Relaxed surfaces of Sr8O9 (Pmma)

Miller indices refer to the conventional cell with roughly a = 5.1 Å, b = 5.1 Å, c = 21.6 Å. A slab's termination, or an adsorbate's site, needn't be the most stable one. Unless it was free, the lattice is the bulk crystal's, which may come from another functional.

A (001) slab (18 O and 16 Sr atoms), relaxed in r2SCAN:
34
Lattice="5.1158 0 0 0 5.1259 0 0 0 35.652" pbc="T T F"
O 0 3.844 7.616
Sr 0 1.281 8.632
Sr 2.558 3.844 8.634
O 2.558 1.281 8.798
O 0 3.844 9.097
O 0 1.281 11.31
Sr 2.558 1.281 11.287
O 2.558 3.844 11.31
Sr 0 3.844 11.44
Sr 0 1.281 13.935
O 2.558 1.281 13.945
Sr 2.558 3.844 13.936
O 0 3.844 13.959
O 0 1.281 16.524
Sr 2.558 1.281 16.526
Sr 0 3.844 16.536
O 2.558 3.844 16.527
Sr 0 1.281 19.116
O 2.558 1.281 19.125
O 0 3.844 19.128
Sr 2.558 3.844 19.126
O 0 1.281 21.693
Sr 2.558 1.281 21.716
Sr 0 3.844 21.717
O 2.558 3.844 21.707
Sr 0 1.281 24.212
O 2.558 1.281 24.342
O 0 3.844 24.342
Sr 2.558 3.844 24.365
O 0 1.281 26.555
O 2.558 3.844 26.854
Sr 2.558 1.281 27.018
Sr 0 3.844 27.02
O 0 1.281 28.036
